Relaxed point defects in MgTa2O6 (P42/mnm)

Each is one defect in a periodic cell, named by the atoms that it adds and removes. Nearby atoms may have rearranged, and its site needn't be the most stable one. Unless it was free, the lattice is the bulk crystal's, which may come from another functional.

One Ta vacancy (Mg10O60Ta19, charge -5), loosely relaxed in r2SCAN:
89
Lattice="0 4.7242 9.1908 9.4484 -4.7242 0 4.7242 9.4484 0" pbc="T T T"
O 6.194 1.451 0.009
O 7.996 3.246 0.006
O 12.708 3.279 -0.001
Mg 4.729 9.457 0.083
O 13.163 5.75 1.387
O 5.733 8.432 1.387
Ta 7.094 2.349 1.541
Ta 7.198 -2.449 1.579
O 5.666 -0.919 1.602
O 10.376 -0.946 1.58
O 3.781 0.947 1.586
O 8.491 0.955 1.621
Ta 2.234 2.241 1.632
Ta 11.927 2.493 1.64
O 5.684 3.76 1.595
O 10.391 3.783 1.598
O 8.51 5.642 1.594
O 3.793 5.675 1.569
Ta 6.984 7.189 1.551
O 8.039 -1.38 2.998
Ta 4.729 -0.026 3.011
O 6.136 1.421 2.998
O 10.845 1.385 2.974
O 1.48 1.48 3.05
O 3.329 3.337 2.968
O 8.034 3.306 2.995
Ta 4.697 4.721 3.011
Ta 9.43 4.764 3.012
O 6.141 6.103 2.978
O 10.842 6.148 3.003
O 8.057 8.025 2.998
Ta 9.493 -0.002 3.065
O 3.238 7.964 3.061
O 3.862 0.89 4.606
O 8.558 0.902 4.597
Mg 2.373 2.324 4.605
Mg 7.09 2.365 4.601
Mg 11.788 2.386 4.616
O 0.91 3.838 4.614
O 5.618 3.827 4.584
O 10.307 3.829 4.608
O 3.813 5.61 4.588
O 8.529 5.633 4.586
Mg 7.079 7.076 4.582
Mg 11.825 7.108 4.618
O 10.369 8.542 4.581
O 13.177 5.741 4.745
O 5.73 8.44 4.755
Ta 4.726 9.457 5.839
Ta 4.7 4.713 6.12
Ta 9.421 4.744 6.146
Ta 9.503 9.424 6.146
Ta 9.444 0.007 6.176
O 6.15 1.418 6.189
O 10.854 1.411 6.211
O 3.321 3.302 6.188
O 8.014 3.328 6.19
O 6.142 6.088 6.218
O 10.808 6.161 6.211
O 3.304 8.035 6.212
O 8.09 8.009 6.22
O 12.75 8.098 6.242
O 6.154 10.858 6.215
O 8.501 0.992 7.596
O 0.969 3.77 7.585
O 5.658 3.769 7.564
O 10.381 3.773 7.579
O 3.77 5.661 7.58
O 8.476 5.666 7.584
Ta 7.019 7.154 7.628
O 5.684 8.479 7.626
O 10.421 8.517 7.59
O 3.775 10.404 7.62
O 8.514 10.383 7.56
Ta 7.079 2.381 7.688
Ta 11.849 6.975 7.699
Ta 2.413 7.15 7.677
Ta 7.073 11.763 7.66
Mg 4.712 9.43 9.129
O 3.314 3.21 9.156
O 7.944 3.334 9.161
Mg 4.728 4.702 9.187
Mg 9.446 4.764 9.188
O 1.462 6.186 9.178
O 10.892 6.193 9.17
O 3.269 7.989 9.161
Mg 9.455 9.447 9.183
O 6.227 10.846 9.159
O 10.86 10.96 9.161

One Ta vacancy (Mg10O60Ta19, charge -4, atomic moments summing to 0.8 μB), loosely relaxed in r2SCAN:
89
Lattice="0 4.7242 9.1908 9.4484 -4.7242 0 4.7242 9.4484 0" pbc="T T T"
O 6.195 1.457 0.002
O 7.994 3.248 0
Mg 4.724 9.453 0.08
O 13.165 5.741 1.402
O 5.724 8.433 1.401
Ta 7.099 2.349 1.547
Ta 7.198 -2.448 1.575
O 5.657 -0.917 1.601
O 10.373 -0.95 1.582
O 3.771 0.948 1.582
O 8.49 0.952 1.613
Ta 2.228 2.243 1.638
Ta 11.933 2.494 1.647
O 5.688 3.766 1.598
O 10.403 3.782 1.593
O 8.518 5.641 1.594
O 3.797 5.683 1.579
Ta 6.979 7.184 1.558
O 8.041 -1.388 2.999
Ta 4.726 -0.024 2.997
O 6.132 1.424 2.994
O 10.85 1.389 2.973
O 3.323 3.335 2.969
O 8.04 3.304 2.993
Ta 4.699 4.711 3.014
Ta 9.434 4.764 3.003
O 6.137 6.114 2.991
O 10.857 6.143 3.008
O 8.042 8.032 3.001
Ta 9.491 0.004 3.062
O 1.47 1.473 3.059
O 3.251 7.975 3.073
O 3.849 0.897 4.6
O 8.555 0.899 4.597
Mg 2.374 2.337 4.608
Mg 7.092 2.365 4.599
Mg 11.787 2.375 4.622
O 0.909 3.836 4.607
O 5.62 3.828 4.587
O 10.321 3.823 4.604
O 3.814 5.611 4.589
O 8.546 5.623 4.585
Mg 7.113 7.041 4.571
Mg 11.787 7.14 4.601
O 10.351 8.55 4.579
O 13.188 5.74 4.767
O 5.725 8.451 4.776
Ta 4.728 9.465 5.966
Ta 4.697 4.713 6.117
Ta 9.435 4.722 6.134
Ta 9.491 9.447 6.129
Ta 9.451 0.012 6.167
O 6.141 1.42 6.185
O 10.855 1.407 6.215
O 3.318 3.304 6.191
O 8.022 3.325 6.19
O 6.135 6.114 6.203
O 10.839 6.145 6.194
O 3.318 8.046 6.212
O 8.053 8.024 6.195
O 12.763 8.06 6.213
O 6.142 10.85 6.209
O 8.487 0.972 7.584
O 0.964 3.759 7.579
O 5.663 3.779 7.56
O 10.391 3.771 7.578
O 3.772 5.668 7.577
O 8.488 5.676 7.567
Ta 7.037 7.136 7.635
O 5.683 8.485 7.616
O 10.409 8.505 7.568
O 3.778 10.402 7.615
O 8.503 10.384 7.558
Ta 7.075 2.382 7.688
Ta 11.824 6.988 7.706
Ta 2.412 7.143 7.696
Ta 7.084 11.778 7.679
Mg 4.714 9.432 9.149
O 3.306 3.22 9.155
O 7.951 3.323 9.155
Mg 4.73 4.708 9.183
Mg 9.447 4.759 9.185
O 1.457 6.184 9.179
O 10.895 6.186 9.162
O 3.273 7.993 9.156
O 12.708 7.999 9.186
Mg 9.455 9.447 9.177
O 6.222 10.852 9.159
O 10.864 10.955 9.156

One interstitial O atom (Mg10O61Ta20, charge -2), loosely relaxed in r2SCAN:
91
Lattice="0 4.7242 9.1908 9.4484 -4.7242 0 4.7242 9.4484 0" pbc="T T T"
O 3.256 -1.467 0.02
O 11.011 1.519 0.042
O 8.003 3.275 -0.001
O 6.175 6.211 0.011
O 10.937 6.219 0.003
O 3.258 3.161 0.051
Ta 7.171 -2.317 1.58
O 10.459 -1.005 1.603
O 5.711 -0.945 1.585
O 3.9 0.984 1.609
O 8.566 0.956 1.589
Ta 2.25 2.011 1.57
Ta 7.143 2.319 1.561
Ta 12.166 2.517 1.57
O 5.702 3.736 1.587
O 10.463 3.822 1.594
O 3.726 5.561 1.605
O 8.448 5.744 1.628
O 13.25 5.682 1.592
Ta 6.831 7.262 1.582
O 6.338 9.348 1.615
O 4.792 7.813 1.66
O 10.952 1.454 2.924
Ta 9.452 4.782 2.935
O 8.096 -1.373 2.975
Ta 9.655 0.037 2.998
O 6.192 1.383 2.994
O 3.329 3.214 2.964
O 8.055 3.323 2.97
Ta 4.692 4.569 3.027
O 6.148 6.092 2.981
O 10.896 6.178 2.986
O 8.065 8.026 2.99
Ta 4.793 9.388 2.988
Ta 4.772 -0.065 3.062
O 1.295 1.587 3.206
O 12.568 3.488 3.209
O 3.848 0.893 4.573
O 8.601 0.919 4.569
Mg 2.399 2.411 4.633
Mg 7.127 2.365 4.596
Mg 11.74 2.368 4.621
O 5.621 3.8 4.601
O 10.276 3.824 4.588
O 0.98 3.912 4.608
O 3.823 5.597 4.571
O 13.321 5.637 4.589
O 8.564 5.667 4.573
Mg 7.1 7.056 4.587
Mg 11.882 7.11 4.593
O 5.652 8.537 4.551
O 10.384 8.557 4.604
Ta 9.426 0.048 6.115
Ta 9.431 4.748 6.063
Ta 4.712 4.781 6.125
O 10.865 6.164 6.143
Ta 4.734 9.508 6.093
Ta 9.437 9.484 6.143
O 6.146 1.421 6.198
O 10.861 1.437 6.236
O 3.34 3.32 6.223
O 8.038 3.352 6.213
O 6.153 6.132 6.196
O 3.355 8.049 6.169
O 12.8 8.05 6.211
O 8.038 8.065 6.183
O 6.163 10.858 6.226
O 8.491 0.989 7.562
O 0.973 3.791 7.589
O 5.679 3.783 7.576
O 10.464 3.869 7.551
O 3.779 5.686 7.58
O 8.528 5.721 7.579
O 5.686 8.488 7.569
O 10.372 8.489 7.554
O 3.769 10.384 7.571
O 8.512 10.416 7.589
Ta 7.074 2.387 7.669
Ta 7.111 7.112 7.656
Ta 11.75 7.052 7.65
Ta 2.403 7.199 7.654
Ta 7.097 11.858 7.687
O 1.345 6.298 9.073
O 12.646 8.12 9.06
Mg 9.464 0.025 9.164
O 8.023 3.286 9.181
Mg 4.753 4.718 9.181
Mg 9.538 4.754 9.172
O 6.233 6.177 9.182
Mg 4.717 9.378 9.181
Mg 9.462 9.482 9.188

One interstitial O atom (Mg10O61Ta20, charge -1, atomic moments summing to 0.9 μB), loosely relaxed in r2SCAN:
91
Lattice="0 4.7242 9.1908 9.4484 -4.7242 0 4.7242 9.4484 0" pbc="T T T"
O 3.291 -1.492 0.003
Mg 4.744 -0.002 0.002
O 10.98 1.51 0.029
O 3.273 3.229 0.028
O 10.94 6.203 0.002
Ta 12.028 2.511 1.55
Ta 7.167 -2.338 1.569
O 5.719 -0.945 1.59
O 10.438 -0.948 1.593
O 3.808 0.957 1.616
O 8.526 0.964 1.593
Ta 2.299 2.221 1.555
Ta 7.112 2.344 1.555
O 5.693 3.768 1.59
O 10.431 3.806 1.594
O 3.761 5.656 1.621
O 8.465 5.721 1.619
O 13.268 5.661 1.597
Ta 6.959 7.152 1.58
O 6.337 9.163 1.621
O 4.92 7.819 1.651
O 10.905 1.458 2.926
O 8.093 -1.388 2.974
Ta 9.579 0.057 3.016
O 6.155 1.405 2.982
O 3.324 3.291 2.952
O 8.046 3.329 2.977
Ta 4.725 4.642 3.049
Ta 9.453 4.76 2.991
O 6.184 6.073 3.018
O 10.893 6.154 2.977
O 8.106 7.987 3.012
Ta 4.81 9.376 3.01
Ta 4.767 -0.06 3.059
O 1.349 1.551 3.119
O 12.609 3.438 3.16
O 3.842 0.895 4.571
O 8.581 0.918 4.579
Mg 2.394 2.404 4.616
Mg 7.107 2.365 4.596
Mg 11.76 2.363 4.613
O 5.611 3.807 4.604
O 10.295 3.824 4.589
O 0.957 3.897 4.596
O 3.831 5.619 4.585
O 13.332 5.628 4.569
O 8.567 5.651 4.581
Mg 7.116 7.063 4.608
Mg 11.873 7.098 4.585
O 5.661 8.537 4.563
O 10.387 8.564 4.599
Ta 9.437 0.028 6.12
Ta 9.428 4.732 6.096
Ta 4.715 4.772 6.141
O 10.867 6.152 6.149
Ta 4.735 9.518 6.109
Ta 9.437 9.483 6.136
O 6.142 1.421 6.199
O 10.866 1.431 6.232
O 3.333 3.328 6.212
O 8.036 3.343 6.206
O 6.149 6.132 6.201
O 12.795 8.045 6.207
O 3.345 8.061 6.18
O 8.043 8.059 6.189
O 6.158 10.869 6.208
O 8.497 0.987 7.555
O 0.969 3.791 7.599
O 5.681 3.784 7.582
O 10.445 3.845 7.562
O 3.775 5.69 7.592
O 8.518 5.713 7.576
Ta 11.748 7.062 7.634
Ta 2.401 7.178 7.639
O 5.687 8.499 7.561
O 10.376 8.49 7.555
O 3.777 10.406 7.573
O 8.51 10.414 7.577
Ta 7.07 2.38 7.664
Ta 7.1 7.117 7.654
Ta 7.105 11.855 7.677
Mg 9.442 0.052 9.144
O 1.392 6.297 9.127
O 12.632 8.108 9.087
O 8.021 3.271 9.182
Mg 9.505 4.761 9.177
O 6.208 6.194 9.185
O 7.994 8.001 9.189
Mg 4.727 9.422 9.182
Mg 9.452 9.478 9.187
O 6.211 10.908 9.189

One interstitial O atom (Mg10O61Ta20, charge -3, atomic moments summing to 0.8 μB), loosely relaxed in r2SCAN:
91
Lattice="0 4.7242 9.1908 9.4484 -4.7242 0 4.7242 9.4484 0" pbc="T T T"
O 3.253 -1.459 0.019
Mg 4.758 -0.019 0.002
O 11.008 1.512 0.04
O 3.269 3.162 0.049
O 8.003 3.273 0.004
Mg 9.457 4.755 0.002
O 6.169 6.203 0.007
O 10.94 6.211 0.002
Ta 12.157 2.544 1.541
O 4.761 7.853 1.479
O 6.354 9.403 1.504
Ta 7.211 -2.362 1.587
O 5.723 -0.96 1.597
O 10.457 -1.008 1.615
O 3.914 0.989 1.612
O 8.566 0.955 1.586
Ta 2.252 2.018 1.564
Ta 7.127 2.324 1.568
O 5.699 3.736 1.594
O 10.477 3.827 1.609
O 3.717 5.577 1.605
O 13.262 5.668 1.596
Ta 6.773 7.346 1.613
O 8.442 5.75 1.652
O 10.946 1.462 2.919
Ta 9.439 4.799 2.943
O 8.104 -1.374 2.975
Ta 9.649 0.053 2.997
O 6.201 1.383 3.001
O 3.327 3.22 2.954
O 8.061 3.319 2.972
Ta 4.686 4.606 3.028
O 6.093 6.102 3.003
O 10.9 6.173 2.994
O 8.057 8.049 3.027
Ta 4.897 9.299 2.982
Ta 4.772 -0.085 3.052
O 1.339 1.541 3.215
O 12.65 3.422 3.207
O 3.862 0.903 4.582
O 8.604 0.919 4.57
Mg 2.412 2.411 4.636
Mg 7.126 2.363 4.598
Mg 11.743 2.371 4.616
O 5.619 3.803 4.602
O 10.288 3.831 4.594
O 0.982 3.906 4.605
O 3.801 5.581 4.591
O 13.333 5.629 4.58
O 8.552 5.66 4.572
Mg 7.084 7.044 4.589
Mg 11.894 7.104 4.584
O 10.389 8.556 4.606
O 5.675 8.505 4.656
Ta 9.439 0.037 6.117
Ta 9.436 4.746 6.076
Ta 4.704 4.755 6.131
O 10.859 6.171 6.122
Ta 4.728 9.524 6.069
Ta 9.433 9.479 6.14
O 6.147 1.418 6.203
O 10.863 1.44 6.229
O 3.343 3.31 6.235
O 8.035 3.35 6.21
O 6.149 6.115 6.215
O 12.801 8.044 6.201
O 3.342 8.066 6.175
O 8.036 8.059 6.186
O 6.16 10.868 6.23
O 8.494 0.99 7.549
O 10.466 3.883 7.546
O 10.353 8.476 7.545
O 0.971 3.794 7.584
O 5.678 3.775 7.588
O 3.775 5.685 7.587
O 8.529 5.72 7.577
Ta 11.749 7.042 7.641
O 5.684 8.488 7.589
O 3.762 10.39 7.593
O 8.512 10.411 7.592
Ta 7.076 2.381 7.671
Ta 7.093 7.126 7.656
Ta 2.414 7.191 7.653
Ta 7.086 11.836 7.725
O 12.567 8.171 9.018
O 1.311 6.358 9.054
Mg 9.457 0.029 9.169
O 8.028 3.279 9.18
Mg 9.533 4.752 9.173
O 6.234 6.17 9.188
Mg 4.719 9.39 9.182

One interstitial Mg atom (Mg11O60Ta20, charge +2), loosely relaxed in r2SCAN:
91
Lattice="0 4.7242 9.1908 9.4484 -4.7242 0 4.7242 9.4484 0" pbc="T T T"
Mg 9.401 0.04 0.01
O 6.215 1.514 0.002
O 8.006 3.282 0.003
Mg 4.734 4.728 -0.001
Mg 13.894 4.78 0.002
O 10.934 6.189 0.002
O 3.655 0.851 1.457
Ta 11.832 2.299 1.54
O 5.816 8.601 1.461
Ta 7.098 -2.352 1.557
O 5.717 -0.934 1.646
O 10.405 -0.867 1.617
O 8.474 0.97 1.631
Ta 7.106 2.409 1.554
Ta 2.305 2.532 1.573
O 5.712 3.827 1.622
O 10.438 3.754 1.606
O 3.757 5.623 1.624
O 8.505 5.602 1.6
O 13.208 5.676 1.647
Ta 7.142 6.93 1.584
O 6.057 1.457 2.946
O 3.406 8.005 2.935
O 8.077 -1.407 2.994
Ta 4.649 0.057 2.992
O 1.425 1.441 2.953
O 10.842 1.432 3.006
O 3.365 3.271 3.009
O 8.062 3.303 3.02
O 10.85 6.136 2.981
O 6.099 6.175 3.018
O 8.044 8.013 2.953
Ta 4.803 9.408 3.008
Ta 9.383 0.072 3.12
Ta 4.748 4.704 3.098
Ta 9.54 4.66 3.065
O 13.303 5.6 4.545
O 10.363 8.56 4.527
O 3.81 0.872 4.58
Mg 2.371 2.365 4.593
Mg 7.07 2.374 4.607
O 10.378 3.841 4.615
O 0.933 3.859 4.608
O 5.613 3.855 4.641
O 3.796 5.606 4.607
O 8.535 5.614 4.572
Mg 2.37 7.081 4.577
Mg 7.097 7.098 4.611
Mg 11.844 7.081 4.58
O 5.671 8.573 4.581
O 8.554 0.894 4.662
Ta 9.374 4.794 6.118
Ta 9.531 9.385 6.062
Ta 4.719 9.475 6.095
Ta 9.543 -0.055 6.195
O 6.115 1.413 6.193
O 10.87 1.443 6.236
O 3.318 3.289 6.232
O 8.066 3.318 6.207
Ta 4.666 4.772 6.185
O 10.853 6.15 6.167
O 3.365 8.005 6.168
O 8.073 8.024 6.182
O 12.858 7.998 6.242
O 6.102 10.91 6.179
O 6.062 6.175 6.251
O 8.473 0.94 7.543
O 5.708 3.779 7.539
Ta 7.096 2.355 7.631
O 10.41 3.854 7.588
O 8.477 5.701 7.58
Ta 11.804 7.047 7.633
Ta 7.087 7.153 7.648
Ta 2.322 7.251 7.603
O 10.44 8.486 7.556
O 5.709 8.555 7.561
O 8.51 10.321 7.571
O 3.754 10.352 7.565
Ta 7.164 11.648 7.614
O 1.09 3.88 7.732
O 3.652 5.579 7.725
O 3.39 3.131 9.189
O 7.98 3.267 9.186
Mg 2.37 4.727 9.189
Mg 5.021 4.67 9.186
O 10.908 6.174 9.184
O 1.355 6.325 9.189
O 12.699 7.94 9.185
O 3.275 7.993 9.188
Mg 9.513 9.416 9.176
O 6.194 10.909 9.189

One interstitial Ta atom (Mg10O60Ta21, charge +5), loosely relaxed in r2SCAN:
91
Lattice="0 4.7242 9.1908 9.4484 -4.7242 0 4.7242 9.4484 0" pbc="T T T"
Mg 5.354 -0.126 0
Ta 2.452 0.026 0.004
Mg 9.344 0.077 0.007
O 6.2 1.577 0.01
O 8.013 3.297 0.007
O 6.209 6.216 0.003
O 10.959 6.165 0.005
O 3.594 0.819 1.401
O 5.907 8.652 1.376
Ta 11.795 2.303 1.527
Ta 7.107 -2.386 1.567
O 10.376 -0.821 1.593
O 8.439 0.986 1.643
Ta 7.1 2.465 1.564
Ta 2.294 2.648 1.623
O 10.449 3.752 1.609
O 5.724 3.884 1.636
O 3.725 5.587 1.616
O 8.515 5.569 1.6
O 13.231 5.68 1.633
Ta 7.147 6.83 1.647
O 5.717 -0.969 1.692
O 1.43 1.461 2.909
O 6.006 1.471 2.911
O 3.458 7.996 2.886
O 8.034 8.012 2.915
O 8.088 -1.413 2.999
O 10.829 1.434 3.006
O 3.38 3.257 3.042
O 8.067 3.3 3.042
O 10.859 6.119 2.989
Ta 4.701 0.014 3.063
Ta 9.349 0.09 3.101
Ta 9.566 4.638 3.092
Ta 4.703 4.754 3.076
O 6.073 6.206 3.069
Ta 4.77 9.448 3.055
O 13.302 5.598 4.524
O 10.374 8.557 4.521
O 3.803 0.852 4.595
Mg 2.375 2.363 4.59
Mg 7.061 2.385 4.61
O 10.38 3.837 4.636
O 0.942 3.883 4.596
O 5.617 3.86 4.641
O 3.774 5.587 4.608
O 8.521 5.621 4.555
Mg 2.361 7.056 4.557
Mg 7.095 7.126 4.632
Mg 11.854 7.075 4.583
O 5.688 8.598 4.579
O 8.544 0.892 4.689
Ta 9.522 -0.032 6.136
Ta 4.723 4.711 6.126
Ta 9.334 4.823 6.102
O 3.371 7.992 6.114
Ta 4.728 9.45 6.112
Ta 9.538 9.388 6.092
O 6.068 10.939 6.142
O 6.119 1.405 6.185
O 8.071 3.318 6.212
O 10.843 6.152 6.151
O 8.078 8.022 6.18
O 10.87 1.454 6.277
O 3.307 3.279 6.269
O 6.01 6.187 6.296
O 12.911 7.985 6.281
O 8.495 0.937 7.55
O 5.703 3.739 7.504
Ta 2.298 7.367 7.541
Ta 7.125 2.323 7.626
O 10.382 3.897 7.607
O 8.448 5.712 7.578
Ta 11.788 7.019 7.626
O 10.457 8.48 7.552
O 5.725 8.601 7.558
O 3.73 10.307 7.554
O 8.517 10.294 7.585
Ta 7.142 11.561 7.56
Ta 7.103 7.173 7.657
O 1.178 3.925 7.807
O 3.583 5.544 7.787
O 3.448 3.111 9.189
O 7.906 3.32 9.186
O 10.883 6.176 9.18
O 1.322 6.324 9.187
O 12.708 7.882 9.178
O 3.247 7.973 9.183
Mg 9.542 9.4 9.187
Mg 4.728 9.457 9.187
Mg 13.782 9.469 9.189

One interstitial Ta atom (Mg10O60Ta21, charge +4, atomic moments summing to 0.8 μB), loosely relaxed in r2SCAN:
91
Lattice="0 4.7242 9.1908 9.4484 -4.7242 0 4.7242 9.4484 0" pbc="T T T"
Mg 5.207 -0.092 0.036
Mg 9.373 0.055 0.007
O 6.215 1.549 0.014
O 8.014 3.29 0.011
O 6.199 6.227 0.013
O 10.95 6.178 0.006
O 3.489 -1.633 0.058
O 3.67 0.792 1.406
O 5.897 8.646 1.38
Ta 11.803 2.293 1.524
Ta 7.102 -2.367 1.563
O 10.405 -0.856 1.609
O 8.46 0.971 1.638
Ta 7.109 2.434 1.571
Ta 2.307 2.541 1.577
O 10.453 3.75 1.602
O 5.731 3.865 1.632
O 3.748 5.602 1.608
O 8.517 5.552 1.606
O 13.226 5.675 1.641
Ta 7.162 6.828 1.649
O 5.745 -0.957 1.698
O 1.446 1.422 2.925
O 6.022 1.47 2.93
O 3.447 7.993 2.896
O 8.036 8.008 2.94
O 8.094 -1.422 3.005
O 10.845 1.433 3.004
O 3.364 3.266 3.013
O 8.075 3.291 3.038
O 10.863 6.113 2.986
Ta 4.684 0.023 3.062
Ta 9.387 0.052 3.083
Ta 9.573 4.63 3.09
Ta 4.696 4.722 3.064
O 6.078 6.19 3.061
Ta 4.756 9.445 3.061
O 13.308 5.604 4.532
O 10.365 8.56 4.533
O 3.803 0.868 4.597
Mg 2.373 2.367 4.593
Mg 7.075 2.37 4.608
O 10.384 3.835 4.639
O 0.944 3.866 4.598
O 5.615 3.855 4.649
O 3.789 5.592 4.606
O 8.526 5.622 4.55
Mg 2.376 7.061 4.558
Mg 7.089 7.12 4.63
Mg 11.842 7.086 4.581
O 5.677 8.586 4.583
O 8.551 0.893 4.66
Ta 9.511 -0.016 6.126
Ta 4.727 4.727 6.124
Ta 9.338 4.829 6.099
O 3.38 8 6.12
Ta 9.525 9.405 6.101
Ta 4.759 9.468 6.123
O 6.105 1.425 6.186
O 8.059 3.336 6.207
O 10.84 6.163 6.15
O 8.071 8.024 6.187
O 6.103 10.916 6.174
O 10.87 1.458 6.252
O 3.305 3.307 6.261
O 6.023 6.188 6.287
O 12.893 7.989 6.262
O 8.452 0.953 7.514
O 5.696 3.775 7.54
Ta 2.299 7.363 7.538
Ta 7.101 2.358 7.628
O 10.393 3.912 7.59
O 8.458 5.709 7.584
Ta 11.797 7.03 7.62
O 10.453 8.487 7.555
O 5.714 8.579 7.575
O 3.733 10.318 7.556
O 8.511 10.313 7.581
Ta 7.161 11.639 7.607
Ta 7.106 7.168 7.665
O 1.09 3.937 7.781
O 3.571 5.544 7.793
O 1.257 6.369 9.129
O 7.952 3.288 9.187
Ta 2.388 4.739 9.182
O 10.894 6.171 9.178
O 12.701 7.903 9.175
O 3.27 7.955 9.173
Mg 9.533 9.407 9.182
Mg 4.734 9.454 9.188
Mg 13.753 9.513 9.163

O in place of one Mg atom (Mg9O61Ta20, charge -2), loosely relaxed in r2SCAN:
90
Lattice="0 4.7242 9.1908 9.4484 -4.7242 0 4.7242 9.4484 0" pbc="T T T"
Mg 9.46 -0.021 0.009
O 12.847 5.226 1.27
Ta 7.057 -2.356 1.537
Ta 7.108 2.312 1.508
Ta 11.818 2.311 1.518
Ta 7.095 7.067 1.521
O 5.681 -0.968 1.579
O 10.402 -0.978 1.636
O 3.809 0.94 1.577
O 8.517 0.96 1.572
Ta 2.289 2.299 1.55
O 5.703 3.747 1.574
O 10.429 3.767 1.582
O 3.793 5.652 1.588
O 8.536 5.666 1.601
O 5.753 8.451 1.708
O 8.983 -3.125 1.78
Ta 4.684 9.415 2.928
O 7.922 -1.27 3.016
Ta 4.707 0.006 3.038
O 6.158 1.393 2.969
O 10.848 1.389 2.971
O 3.347 3.293 2.961
O 8.057 3.306 2.964
Ta 4.736 4.671 3.016
Ta 9.459 4.688 3.037
O 6.173 6.079 2.96
O 10.905 6.117 2.984
O 3.314 7.976 3.01
O 8.087 8.009 2.977
Ta 9.42 -0.007 3.12
O 1.55 1.331 3.055
O 13.287 5.626 4.547
O 5.594 8.529 4.518
O 3.863 0.895 4.578
O 8.58 0.933 4.608
Mg 2.381 2.359 4.589
Mg 7.108 2.359 4.585
O 0.883 3.803 4.579
O 5.643 3.811 4.572
O 10.352 3.805 4.583
O 3.837 5.596 4.561
O 8.578 5.621 4.564
Mg 2.367 7.052 4.592
Mg 7.088 7.079 4.554
Mg 11.822 7.099 4.6
O 10.348 8.534 4.585
Ta 4.731 9.424 6.045
Ta 4.733 4.717 6.109
Ta 9.466 4.735 6.13
Ta 9.5 9.44 6.132
Ta 9.471 0.014 6.24
O 6.106 1.434 6.172
O 10.885 1.397 6.194
O 3.364 3.28 6.181
O 8.015 3.363 6.179
O 6.15 6.131 6.161
O 10.864 6.113 6.182
O 3.332 8.036 6.179
O 8.047 8.033 6.167
O 12.766 8.035 6.186
O 6.174 10.793 6.177
O 8.43 1.005 7.472
O 1.017 3.688 7.464
O 3.794 5.678 7.549
O 5.683 8.474 7.545
O 3.792 10.38 7.536
Ta 7.094 2.383 7.641
O 10.396 3.747 7.567
O 5.681 3.805 7.557
O 8.504 5.678 7.569
Ta 7.098 7.101 7.604
O 10.426 8.485 7.572
O 8.506 10.359 7.565
Ta 7.095 11.782 7.626
Ta 2.385 7.089 7.681
Ta 11.876 7.072 7.654
O 10.828 10.999 9.149
O 3.278 3.232 9.168
O 7.971 3.274 9.168
Mg 4.725 4.716 9.163
O 10.893 6.138 9.175
O 1.556 6.182 9.168
O 6.204 6.175 9.162
O 12.703 7.854 9.177
O 3.28 8 9.184
O 7.992 7.981 9.16
Mg 4.734 9.422 9.151
Mg 9.465 9.444 9.173
O 6.209 10.88 9.179

O in place of one Mg atom (Mg9O61Ta20, charge -4), loosely relaxed in r2SCAN:
90
Lattice="0 4.7242 9.1908 9.4484 -4.7242 0 4.7242 9.4484 0" pbc="T T T"
Mg 9.443 0.001 0.004
O 4.728 9.47 0.902
Ta 6.952 -2.21 1.518
O 5.601 -0.795 1.523
O 8.526 1 1.549
Ta 7.111 2.341 1.536
Ta 11.849 2.346 1.51
Ta 2.301 2.389 1.513
O 5.657 3.718 1.528
O 8.564 5.511 1.52
Ta 7.234 6.947 1.502
O 10.338 -0.966 1.615
O 3.727 0.966 1.613
O 10.444 3.762 1.619
O 3.845 5.693 1.603
O 12.865 6.091 2.189
O 5.99 8.046 2.152
Ta 4.726 9.446 2.649
O 7.841 -1.099 3.011
O 1.429 1.419 2.96
O 6.141 1.417 2.976
O 10.859 1.394 2.956
O 3.323 3.321 2.963
O 8.027 3.309 2.976
Ta 4.794 4.687 3.011
O 6.34 5.822 3.016
O 10.596 6.293 3.018
O 8.281 7.891 3.011
O 3.296 8.023 2.961
Ta 4.661 0.02 3.059
Ta 9.401 0.027 3.11
Ta 9.501 4.719 3.069
Mg 7.081 7.069 4.532
Mg 11.823 7.108 4.545
O 3.787 0.895 4.591
O 8.597 0.979 4.62
Mg 2.334 2.364 4.557
Mg 7.094 2.357 4.591
O 0.859 3.813 4.567
O 5.594 3.755 4.606
O 10.362 3.815 4.593
O 3.87 5.625 4.555
O 8.522 5.569 4.61
O 13.252 5.674 4.639
Mg 2.388 7.085 4.559
O 5.674 8.509 4.618
O 10.374 8.619 4.61
Ta 4.735 9.437 5.923
Ta 4.722 4.708 6.107
Ta 9.458 0.017 6.234
O 6.09 1.444 6.191
O 10.893 1.411 6.17
O 3.341 3.295 6.171
O 7.997 3.355 6.193
Ta 9.418 4.767 6.155
O 6.149 6.106 6.178
O 10.827 6.139 6.154
O 3.335 8.049 6.16
O 8.054 8.018 6.175
O 12.756 8.057 6.181
Ta 9.471 9.421 6.154
O 6.176 10.821 6.183
O 8.438 1.027 7.461
O 1.025 3.716 7.453
O 3.779 5.687 7.547
Ta 7.08 2.371 7.637
O 5.655 3.792 7.578
O 10.386 3.766 7.561
O 8.493 5.679 7.585
Ta 11.887 7.014 7.632
Ta 2.379 7.123 7.634
Ta 7.028 7.135 7.624
O 5.686 8.489 7.578
O 10.406 8.477 7.559
O 3.799 10.396 7.569
O 8.516 10.382 7.584
Ta 7.077 11.786 7.616
O 1.573 6.282 9.131
O 12.606 7.904 9.139
Mg 4.74 9.448 9.127
O 3.286 3.235 9.171
O 7.954 3.301 9.172
Mg 4.66 4.789 9.162
O 10.901 6.115 9.167
O 6.182 6.191 9.16
O 7.998 7.967 9.157
O 3.286 8.056 9.163
Mg 9.517 9.374 9.17
O 6.227 10.871 9.16
O 10.886 10.941 9.183
